Relaxed structures from a DFT study of interstitial H near the interface of Al2O3 on Si(001)

They can include metastable forms and reference structures, such as a clean host or a free molecule. Learned potentials proposed many of the starting structures, and made any amorphous part.

A periodic cell (Al54H5O93Si104, charge -1), relaxed in r2SCAN:
256
Lattice="10.8885 0 0 0 10.8885 0 0.0498 0.3116 31.9149" pbc="T T T"
O 9.54 1.614 0.142
O 3.983 7.125 0.121
O 1.013 3.807 0.322
Si 5.006 5.902 0.513
Si 5.905 10.363 0.506
Si 8.223 2.548 0.592
Si 0.073 5.157 0.642
Si 10.603 0.469 0.677
Si 7.638 8.696 0.675
Si 2.934 8.217 0.754
Si 2.381 3.018 0.854
Si 1.302 6.856 1.822
Si 9.441 9.643 1.844
Si 6.718 1.297 1.854
Si 3.979 4.3 1.947
Si 6.686 6.922 1.882
Si 9.367 4.121 1.975
Si 4.21 9.628 2.042
Si 1.293 1.426 2.123
Si 5.373 2.795 3.159
Si 8.053 5.555 3.243
Si 10.829 8.236 3.166
Si 2.74 0.054 3.325
Si 8.128 0.092 3.314
Si 2.632 5.603 3.338
Si 10.763 2.819 3.388
Si 5.446 8.226 3.41
Si 4.049 1.49 4.634
Si 6.717 4.153 4.584
Si 9.461 6.914 4.589
Si 1.31 9.571 4.596
Si 9.447 1.44 4.715
Si 1.29 4.202 4.672
Si 4.016 6.905 4.707
Si 6.81 9.609 4.707
Si 5.413 0.117 6.002
Si 10.861 0.065 5.982
Si 2.672 2.829 5.998
Si 8.081 2.834 6.006
Si 5.388 5.509 5.992
Si 10.821 5.571 5.996
Si 8.16 8.249 6.033
Si 2.655 8.265 6.024
Si 1.321 1.442 7.348
Si 9.47 4.191 7.349
Si 6.759 1.468 7.388
Si 4.036 4.175 7.361
Si 1.31 6.905 7.381
Si 6.766 6.875 7.351
Si 4.035 9.633 7.353
Si 9.522 9.619 7.372
Si 2.681 0.093 8.72
Si 8.158 0.1 8.716
Si 5.396 2.838 8.725
Si 10.839 2.812 8.698
Si 2.694 5.539 8.717
Si 8.134 5.544 8.726
Si 5.408 8.26 8.7
Si 10.867 8.28 8.737
Si 4.046 1.46 10.054
Si 9.501 1.458 10.106
Si 1.323 4.175 10.051
Si 6.78 4.182 10.082
Si 4.067 6.893 10.083
Si 9.495 6.931 10.069
Si 1.329 9.629 10.109
Si 6.794 9.617 10.056
Si 5.456 0.133 11.379
Si 2.678 2.8 11.399
Si 10.866 5.569 11.387
Si 2.701 8.25 11.435
Si 8.114 2.813 11.455
Si 5.476 5.569 11.455
Si 8.148 8.275 11.452
Si 10.858 10.985 11.489
Si 4.106 4.127 12.697
Si 9.479 4.245 12.723
Si 4.125 9.64 12.687
Si 6.775 1.434 12.849
Si 1.349 1.472 12.823
Si 1.325 6.888 12.793
Si 6.848 6.922 12.869
Si 9.465 9.634 12.863
Si 2.776 5.477 14.009
Si 10.796 2.901 14.064
Si 5.481 8.386 14.113
Si 2.804 10.947 14.075
Si 5.397 2.817 14.172
Si 8.222 5.53 14.241
Si 10.83 8.236 14.179
Si 8.103 10.992 14.288
Si 4.103 6.932 15.258
Si 1.401 4.15 15.364
Si 1.384 9.639 15.385
Si 9.459 1.617 15.524
Si 6.774 4.152 15.54
Si 4.064 1.422 15.567
Si 9.558 6.896 15.695
Si 6.724 9.64 15.733
Si 0.413 0.57 16.439
Si 2.128 2.245 16.572
Si 5.64 5.864 16.645
Si 2.641 8.109 16.616
Si 0.493 5.771 16.758
Si 7.929 2.702 17.036
Si 7.94 8.055 17.033
Si 5.571 0.4 17.111
O 1.544 6.987 17.171
O 6.825 6.844 17.289
O 6.947 1.357 17.51
H 4.83 5.335 17.758
O 3.601 8.698 17.76
H 0.092 0.282 17.862
O 2.218 2.333 18.228
O 0.431 4.995 18.194
O 8.291 3.346 18.445
O 8.505 8.723 18.384
O 5.187 0.348 18.745
Al 1.086 3.616 19.25
O 1.558 10.019 19.24
Al 1.646 0.843 19.289
Al 7.036 0.869 19.416
Al 3.78 8.265 19.425
O 5.485 7.637 19.524
O 8.799 0.6 19.578
O 2.541 4.659 19.551
O 0.365 2.038 19.665
Al 1.209 6.044 19.723
O 5.467 4.709 19.793
O 7.975 5.621 19.83
Al 8.676 9.618 19.92
Al 6.31 6.173 19.963
O 2.299 7.465 19.968
Al 7.672 3.783 20.135
O 10.741 7.206 20.051
O 6.613 2.301 20.294
Al 0.906 8.777 20.324
O 6.937 10.144 20.309
Al 4.455 11.069 20.439
O 2.922 1.044 20.505
Al 3.951 4.424 20.54
Al 9.848 1.591 20.61
O 0.321 4.69 20.559
Al 9.183 6.621 20.688
O 4.317 9.369 20.705
O 10.225 9.634 20.754
Al 6.069 8.667 20.971
O 9.115 3.134 21.128
O 8.153 8.104 21.07
O 4.181 3.032 21.597
O 6.147 6.684 21.704
O 5.283 0.727 21.91
O 10.636 0.924 22.016
Al 2.834 1.934 22.038
Al 5.904 2.505 22.049
O 6.992 4.076 22.023
O 3.463 5.505 21.951
Al 10.527 4.43 22.147
O 1.427 9.206 22.07
O 9.149 5.679 22.215
O 1.562 3.157 22.325
Al 10.681 10.028 22.485
Al 4.713 6.475 22.693
O 6.284 9.137 22.721
O 7.449 1.666 22.847
Al 8.385 3.131 22.949
Al 8.274 8.443 22.878
Al 6.745 10.928 22.867
Al 2.249 4.659 22.958
O 0.794 5.62 23.042
Al 7.302 5.584 23.087
O 10.063 8.295 23.134
O 4.041 7.956 23.223
O 8.437 10.223 23.184
O 2.165 0.886 23.257
O 10.125 3.158 23.424
Al 2.494 8.774 23.363
Al 0.457 1.771 23.504
O 5.431 2.755 23.916
O 5.572 5.576 23.896
Al 0.086 7.006 23.937
O 7.716 7.154 23.947
Al 5.047 9.193 24.237
O 10.795 10.826 24.218
O 8.024 4.363 24.303
O 3.106 4.091 24.358
O 1.528 7.876 24.549
O 5.856 10.83 24.474
O 3.29 9.793 24.616
Al 4.858 4.22 24.659
Al 9.173 10.526 24.796
Al 2.247 0.44 25.021
Al 5.195 1.437 25.035
O 1.106 2.039 25.259
O 10.307 6.183 25.333
O 3.547 1.549 25.491
Al 8.925 5.109 25.597
Al 7.456 7.722 25.647
O 5.75 8.29 25.604
O 8.617 9.084 25.632
Al 2.384 3.149 25.803
O 8.566 0.645 26.14
Al 2.047 8.439 26.192
O 4.651 4.469 26.405
O 1.882 4.947 26.367
O 1.571 10.236 26.429
O 5.951 2.075 26.518
O 7.797 6.149 26.462
O 3.513 7.447 26.724
O 9.942 4.298 26.832
Al 0.382 5.736 26.886
Al 3.393 5.677 26.952
O 0.812 7.55 27.14
Al 7.412 1.431 27.178
Al 8.292 9.838 27.297
Al 5.218 8.155 27.379
O 2.988 2.85 27.496
Al 4.822 2.975 27.613
O 7.321 8.372 27.589
Al 0.546 10.925 27.722
O 10.014 9.827 27.854
Al 9.76 3.049 28.006
O 8.052 2.695 28.176
Al 7.673 6.688 28.188
O 7.121 10.948 28.218
O 10.749 1.609 28.269
O 5.779 6.676 28.32
O 4.727 9.51 28.295
Al 10.683 8.23 28.426
O 3.424 5.347 28.698
O 0.57 5.411 28.71
O 9.427 7.064 28.664
O 4.579 1.465 28.814
Al 2.848 1.763 28.853
O 5.695 3.883 28.893
O 1.91 11.156 28.957
Al 5.496 10.813 29.094
O 8.049 5.26 29.262
Al 5.059 5.483 29.364
Al 7.34 3.69 29.514
Al 1.978 4.797 29.595
Al 9.85 5.511 29.621
O 10.022 3.561 29.701
O 0.664 8.811 29.745
O 1.829 2.935 29.793
Al 0.222 2.197 30.033
Al 1.475 10.132 30.368
O 5.657 10.834 30.845
H 2.401 5.507 30.943
O 0.441 0.641 31.032
O 5.502 5.596 31.018
O 7.503 3.207 31.147
O 10.297 5.984 31.225
H 8.071 8.607 31.202
O 2.51 9.652 31.616
H 3.191 2.658 31.684

A periodic cell (Al54H5O93Si104, charge -1), relaxed in r2SCAN:
256
Lattice="10.8885 0 0 0 10.8885 0 0.0498 0.3116 31.9149" pbc="T T T"
H 0.212 2.7 0.104
O 1.614 4.454 0.144
O 9.248 1.309 0.217
O 3.944 7.109 0.157
Si 5.932 10.427 0.528
Si 8.185 2.517 0.624
Si 0.236 5.306 0.558
Si 5.035 5.944 0.556
Si 10.557 0.443 0.728
Si 7.675 8.767 0.69
Si 2.535 3.217 0.775
Si 2.941 8.273 0.751
Si 9.52 4.122 1.843
Si 6.686 1.352 1.931
Si 1.306 6.98 1.869
Si 6.739 6.974 1.868
Si 9.46 9.644 1.928
Si 1.336 1.566 1.976
Si 4.082 4.354 2.038
Si 4.229 9.685 2.029
Si 8.163 5.562 3.151
Si 8.144 0.139 3.342
Si 2.755 0.172 3.258
Si 5.412 2.845 3.256
Si 10.834 2.869 3.35
Si 2.654 5.668 3.339
Si 10.852 8.296 3.253
Si 5.477 8.276 3.393
Si 6.817 4.217 4.575
Si 9.487 6.923 4.598
Si 1.362 9.675 4.589
Si 4.058 1.528 4.662
Si 9.503 1.498 4.694
Si 1.326 4.25 4.67
Si 4.052 6.962 4.701
Si 6.829 9.649 4.719
Si 0.012 0.13 5.986
Si 5.436 0.156 6.015
Si 2.695 2.878 6.012
Si 8.147 2.885 6.006
Si 5.446 5.563 5.971
Si 10.856 5.604 6.007
Si 2.698 8.338 6.011
Si 8.184 8.277 6.03
Si 4.087 4.224 7.345
Si 1.348 1.496 7.367
Si 6.802 1.515 7.375
Si 9.516 4.232 7.371
Si 6.795 6.92 7.362
Si 1.35 6.962 7.364
Si 4.068 9.678 7.371
Si 9.557 9.659 7.356
Si 2.71 0.139 8.729
Si 8.192 0.139 8.706
Si 5.435 2.881 8.716
Si 10.872 2.855 8.723
Si 2.735 5.588 8.7
Si 8.165 5.585 8.732
Si 5.439 8.301 8.712
Si 10.9 8.323 8.729
Si 4.083 1.505 10.052
Si 9.529 1.492 10.111
Si 1.366 4.224 10.05
Si 6.811 4.22 10.085
Si 4.096 6.93 10.087
Si 9.529 6.974 10.067
Si 1.357 9.668 10.111
Si 6.829 9.66 10.057
Si 5.487 0.171 11.379
Si 2.711 2.842 11.4
Si 10.898 5.609 11.386
Si 2.726 8.285 11.437
Si 10.885 0.129 11.494
Si 8.14 2.847 11.457
Si 5.503 5.603 11.457
Si 8.179 8.313 11.453
Si 4.133 4.164 12.704
Si 9.51 4.279 12.721
Si 4.153 9.675 12.684
Si 1.378 1.508 12.822
Si 1.35 6.924 12.798
Si 6.801 1.469 12.852
Si 6.876 6.955 12.867
Si 9.494 9.666 12.868
Si 2.798 5.51 14.015
Si 10.821 2.933 14.065
Si 5.504 8.414 14.111
Si 2.829 10.977 14.073
Si 5.422 2.849 14.175
Si 8.247 5.56 14.241
Si 10.852 8.264 14.187
Si 8.128 11.023 14.289
Si 4.126 6.963 15.264
Si 1.425 4.179 15.37
Si 1.411 9.665 15.387
Si 9.483 1.647 15.525
Si 6.798 4.182 15.542
Si 4.087 1.451 15.565
Si 9.58 6.921 15.701
Si 6.75 9.664 15.728
Si 0.441 0.599 16.433
Si 2.152 2.272 16.571
Si 5.66 5.892 16.649
Si 2.658 8.13 16.625
Si 0.51 5.791 16.769
Si 7.944 2.723 17.034
Si 7.958 8.079 17.036
Si 5.59 0.416 17.099
O 1.561 7.007 17.182
O 6.836 6.878 17.299
O 6.964 1.373 17.507
H 4.852 5.361 17.763
O 3.607 8.714 17.783
H 0.129 0.314 17.86
O 2.226 2.347 18.231
O 0.444 5.014 18.21
O 8.518 8.736 18.397
O 8.291 3.353 18.455
O 5.206 0.355 18.735
Al 1.109 3.619 19.247
Al 1.648 0.845 19.283
O 1.542 10.021 19.262
Al 7.046 0.878 19.403
Al 3.773 8.268 19.442
O 8.809 0.605 19.584
O 2.558 4.67 19.552
O 5.476 7.631 19.559
O 0.376 2.047 19.671
Al 1.213 6.044 19.732
O 5.483 4.697 19.801
O 7.969 5.626 19.831
Al 8.677 9.632 19.929
Al 6.306 6.171 19.986
O 2.295 7.468 19.989
Al 7.65 3.786 20.13
O 10.736 7.2 20.065
O 6.611 2.292 20.302
Al 0.9 8.774 20.341
O 6.935 10.16 20.315
Al 4.475 11.077 20.424
O 2.939 1.047 20.487
Al 3.96 4.424 20.545
Al 9.856 1.604 20.609
O 0.356 4.675 20.581
Al 9.164 6.64 20.68
O 4.318 9.382 20.708
O 10.214 9.625 20.781
Al 6.066 8.688 20.975
O 9.101 3.139 21.124
O 8.129 8.112 21.075
O 4.194 3.034 21.599
O 6.147 6.646 21.737
O 5.268 0.729 21.922
O 10.646 0.928 22.017
Al 2.88 1.902 22.039
O 6.977 4.065 22.032
O 3.461 5.491 21.969
Al 5.901 2.499 22.056
Al 10.49 4.462 22.139
O 1.422 9.193 22.09
O 9.131 5.695 22.204
O 1.605 3.116 22.361
Al 10.688 10.032 22.501
Al 4.706 6.461 22.72
O 6.268 9.138 22.73
O 7.426 1.67 22.875
Al 8.383 3.122 22.944
Al 8.266 8.44 22.881
Al 6.728 10.929 22.894
Al 2.234 4.651 22.963
O 0.779 5.615 23.052
Al 7.283 5.575 23.084
O 4.035 7.945 23.243
O 10.054 8.292 23.153
O 8.416 10.215 23.212
O 2.214 0.853 23.258
O 10.129 3.176 23.398
Al 2.491 8.771 23.386
Al 0.492 1.814 23.461
O 5.361 2.74 23.945
O 5.556 5.566 23.94
O 7.704 7.143 23.936
Al 0.083 7.005 23.952
O 10.799 10.808 24.224
O 8.024 4.352 24.288
Al 5.04 9.185 24.253
O 3.058 4.175 24.428
O 5.821 10.831 24.488
O 1.531 7.857 24.573
O 3.296 9.79 24.638
Al 4.828 4.214 24.694
Al 9.182 10.476 24.815
Al 2.223 0.438 25.023
Al 5.161 1.426 25.075
O 1.129 2.074 25.181
O 10.309 6.175 25.352
O 3.516 1.567 25.613
Al 8.923 5.072 25.594
Al 7.452 7.681 25.632
O 5.764 8.292 25.622
O 8.627 9.021 25.656
Al 2.381 3.137 25.808
O 8.514 0.561 26.139
Al 2.051 8.435 26.212
O 7.758 6.1 26.427
O 1.554 10.214 26.395
O 4.6 4.383 26.458
O 5.934 2.035 26.555
O 1.898 4.904 26.61
O 3.534 7.451 26.728
O 9.905 4.282 26.842
Al 0.301 5.773 26.941
Al 3.484 5.72 27.023
Al 7.407 1.38 27.19
O 0.851 7.546 27.21
Al 8.275 9.784 27.314
Al 5.263 8.129 27.408
O 2.854 2.881 27.631
O 7.308 8.304 27.637
Al 4.799 2.886 27.677
Al 0.485 10.896 27.658
O 10.839 1.621 27.838
O 9.994 9.763 27.885
Al 9.795 2.952 27.977
O 8.059 2.643 28.169
Al 7.672 6.596 28.159
O 7.095 10.897 28.228
O 5.729 6.565 28.27
O 4.737 9.438 28.362
O 9.488 6.903 28.508
Al 10.664 8.186 28.49
Al 1.979 4.229 28.686
O 0.559 5.247 28.692
O 4.471 1.362 28.757
O 3.4 5.292 28.784
Al 2.726 1.553 28.874
O 5.683 3.795 28.943
O 1.8 10.963 28.945
Al 5.488 10.767 29.128
O 8.024 5.228 29.287
Al 5.061 5.41 29.413
Al 7.371 3.625 29.525
Al 9.864 5.409 29.611
O 9.963 3.47 29.679
O 1.78 2.791 29.782
O 0.47 8.688 29.937
Al 1.307 10.061 30.42
Al 0.209 2.433 30.563
O 5.676 10.906 30.861
O 0.353 0.604 31.066
O 5.479 5.607 31.053
O 7.483 3.201 31.173
O 10.327 5.995 31.168
H 8.126 8.706 31.213
H 3.354 2.854 31.609
O 2.505 9.648 31.557

A periodic cell (Al54H5O93Si104, charge -1), relaxed in r2SCAN:
256
Lattice="10.8885 0 0 0 10.8885 0 0.0498 0.3116 31.9149" pbc="T T T"
O 9.682 1.588 0.013
O 1.52 4.208 0.097
O 4.05 7.154 0.189
Si 8.41 2.645 0.484
Si 4.984 5.85 0.527
Si 5.995 10.429 0.488
Si 0.327 5.26 0.61
Si 7.716 8.741 0.645
Si 10.659 0.396 0.707
Si 2.609 3.137 0.762
Si 3.042 8.298 0.763
Si 6.862 1.397 1.766
Si 6.772 6.911 1.784
Si 9.601 4.147 1.905
Si 1.409 6.971 1.862
Si 9.472 9.66 1.904
Si 1.409 1.52 1.978
Si 4.321 9.709 2.036
Si 4.076 4.33 2.081
Si 8.206 5.585 3.147
Si 5.524 2.835 3.172
Si 0.023 8.303 3.204
Si 2.834 0.159 3.264
Si 8.186 0.168 3.305
Si 0.017 2.839 3.355
Si 2.699 5.668 3.382
Si 5.549 8.241 3.35
Si 4.155 1.542 4.618
Si 6.869 4.216 4.551
Si 9.544 6.946 4.574
Si 1.415 9.668 4.572
Si 9.552 1.491 4.688
Si 1.37 4.244 4.682
Si 4.12 6.969 4.7
Si 6.875 9.649 4.674
Si 0.065 0.125 5.973
Si 5.487 0.149 5.989
Si 2.776 2.882 5.989
Si 8.195 2.889 5.99
Si 5.504 5.561 5.96
Si 10.893 5.61 5.995
Si 2.751 8.34 6
Si 8.24 8.299 6.004
Si 1.409 1.502 7.34
Si 4.14 4.234 7.338
Si 6.85 6.934 7.339
Si 1.395 6.965 7.35
Si 9.605 9.667 7.348
Si 6.847 1.515 7.355
Si 9.553 4.242 7.36
Si 4.112 9.688 7.358
Si 2.753 0.147 8.718
Si 8.235 0.147 8.694
Si 0.035 2.865 8.698
Si 5.48 2.883 8.704
Si 2.779 5.597 8.69
Si 8.206 5.598 8.722
Si 0.056 8.327 8.718
Si 5.485 8.309 8.695
Si 4.121 1.516 10.044
Si 1.407 4.235 10.039
Si 6.868 9.671 10.046
Si 9.57 1.508 10.092
Si 6.847 4.233 10.072
Si 4.136 6.946 10.075
Si 9.569 6.985 10.059
Si 1.394 9.679 10.098
Si 5.522 0.183 11.371
Si 2.749 2.855 11.394
Si 8.176 2.861 11.444
Si 0.046 5.619 11.376
Si 5.536 5.615 11.446
Si 2.763 8.301 11.427
Si 8.214 8.324 11.444
Si 0.029 0.143 11.478
Si 4.169 4.18 12.701
Si 9.539 4.295 12.71
Si 4.182 9.695 12.681
Si 1.404 1.524 12.811
Si 6.829 1.489 12.844
Si 1.383 6.94 12.786
Si 6.903 6.97 12.858
Si 9.521 9.688 12.857
Si 2.827 5.525 14.006
Si 10.84 2.944 14.055
Si 5.529 8.429 14.106
Si 2.855 11.003 14.069
Si 5.452 2.868 14.182
Si 8.271 5.573 14.23
Si 10.882 8.287 14.17
Si 8.147 0.15 14.282
Si 4.152 6.977 15.26
Si 1.441 4.198 15.351
Si 1.439 9.687 15.378
Si 9.495 1.662 15.521
Si 4.092 1.486 15.575
Si 6.833 4.199 15.554
Si 9.592 6.953 15.675
Si 6.756 9.694 15.727
Si 0.453 0.614 16.421
Si 2.146 2.301 16.582
Si 2.682 8.149 16.617
Si 0.519 5.822 16.728
Si 5.682 5.908 16.654
Si 7.968 8.104 17.02
Si 5.582 0.448 17.115
Si 7.966 2.727 17.06
O 1.57 7.033 17.141
O 6.846 6.912 17.288
O 6.961 1.393 17.52
H 0.122 0.328 17.844
H 4.883 5.362 17.766
O 3.615 8.71 17.797
O 2.174 2.382 18.242
O 0.436 5.047 18.158
O 8.531 8.76 18.373
O 8.337 3.343 18.481
O 5.174 0.399 18.748
Al 1.603 0.875 19.284
Al 0.995 3.656 19.265
O 1.499 10.051 19.253
Al 7.019 0.883 19.428
Al 3.745 8.253 19.459
O 8.777 0.606 19.601
O 2.436 4.686 19.642
O 5.441 7.593 19.624
O 0.321 2.055 19.686
Al 1.133 6.08 19.734
O 5.376 4.72 19.808
O 7.934 5.588 19.885
Al 8.648 9.61 19.927
O 2.243 7.491 19.985
Al 6.271 6.132 20.082
O 10.686 7.257 20.072
Al 7.703 3.761 20.17
O 6.606 2.317 20.308
Al 0.858 8.813 20.345
O 6.916 10.139 20.282
Al 4.404 0.222 20.439
O 2.862 1.066 20.527
O 0.114 4.758 20.483
Al 3.883 4.438 20.578
Al 9.832 1.561 20.651
Al 9.17 6.575 20.734
O 4.283 9.406 20.689
O 10.171 9.658 20.788
Al 6.029 8.716 20.955
O 8.096 8.079 21.08
O 9.112 3.106 21.194
O 4.132 3.033 21.624
O 6.145 6.594 21.822
O 5.284 0.721 21.892
Al 2.706 2.013 22.026
O 3.455 5.535 21.986
O 10.603 0.917 22.075
Al 5.866 2.498 22.066
O 1.481 3.299 22.146
O 6.96 4.048 22.062
Al 10.541 4.36 22.136
O 1.369 9.241 22.098
O 9.126 5.655 22.283
Al 10.602 10.016 22.52
O 6.219 9.125 22.715
Al 4.69 6.468 22.784
O 7.42 1.653 22.886
Al 2.207 4.699 22.933
Al 8.172 8.407 22.897
Al 6.7 10.927 22.891
Al 8.363 3.115 22.99
O 0.763 5.655 22.98
Al 7.248 5.551 23.139
O 9.97 8.291 23.144
O 8.354 10.184 23.248
O 2.098 1.041 23.336
O 3.974 7.948 23.274
Al 2.427 8.787 23.391
O 10.114 3.139 23.492
Al 0.335 1.691 23.657
O 5.354 2.697 23.94
Al 10.875 6.972 23.892
O 5.493 5.537 24.014
O 7.64 7.13 24.011
Al 4.98 9.207 24.235
O 2.997 4.022 24.313
O 7.971 4.317 24.34
O 10.686 10.826 24.265
O 1.386 7.914 24.53
O 3.247 9.889 24.546
O 5.813 10.815 24.488
Al 4.738 4.145 24.667
Al 9.082 10.458 24.863
Al 2.247 0.49 25.086
Al 5.19 1.412 25.103
O 10.305 6.079 25.292
O 1.102 2.028 25.374
Al 8.937 5.001 25.611
O 5.673 8.304 25.625
O 3.555 1.562 25.708
Al 7.365 7.646 25.726
O 8.533 9.018 25.718
Al 2.397 3.199 25.876
O 8.592 0.565 26.248
Al 1.772 8.406 26.2
O 4.421 4.181 26.416
O 1.978 4.969 26.446
O 1.425 10.215 26.395
O 7.84 6.068 26.522
O 5.995 1.985 26.569
O 3.244 7.534 26.65
O 10.007 4.144 26.762
Al 0.386 5.638 26.83
Al 3.528 5.757 27.144
O 0.613 7.468 27.169
Al 7.452 1.387 27.281
Al 4.888 8.122 27.265
Al 8.233 9.726 27.389
Al 4.764 2.802 27.638
O 2.683 2.822 27.727
O 7.294 8.227 27.7
Al 0.387 10.88 27.707
O 5.112 6.46 27.823
O 9.949 9.695 28.007
Al 9.739 3.112 28.163
Al 7.793 6.631 28.231
O 8.045 2.667 28.28
O 7.094 10.861 28.263
O 10.641 1.534 28.364
O 4.678 9.404 28.358
O 0.646 5.156 28.62
Al 10.618 8.098 28.564
O 4.461 1.276 28.704
H 8.816 4.696 28.789
O 9.444 6.843 28.847
Al 2.751 1.453 28.899
O 5.619 3.697 28.886
O 3.352 5.165 28.88
O 1.775 10.889 28.918
Al 2.011 4.085 28.953
Al 5.48 10.708 29.104
Al 5.139 5.415 29.322
Al 7.313 3.912 29.443
O 6.969 5.694 29.42
Al 10.11 5.324 29.697
O 10.236 3.468 29.874
O 0.651 8.498 29.909
O 1.823 2.56 29.98
Al 0.131 1.951 30.176
Al 1.428 9.897 30.376
O 5.677 10.868 30.837
O 0.397 0.354 31.072
O 7.724 3.463 31.076
O 5.072 5.372 31.073
O 10.423 6.008 31.24
H 8.208 8.715 31.173
O 2.635 9.643 31.534
H 3.521 2.805 31.659
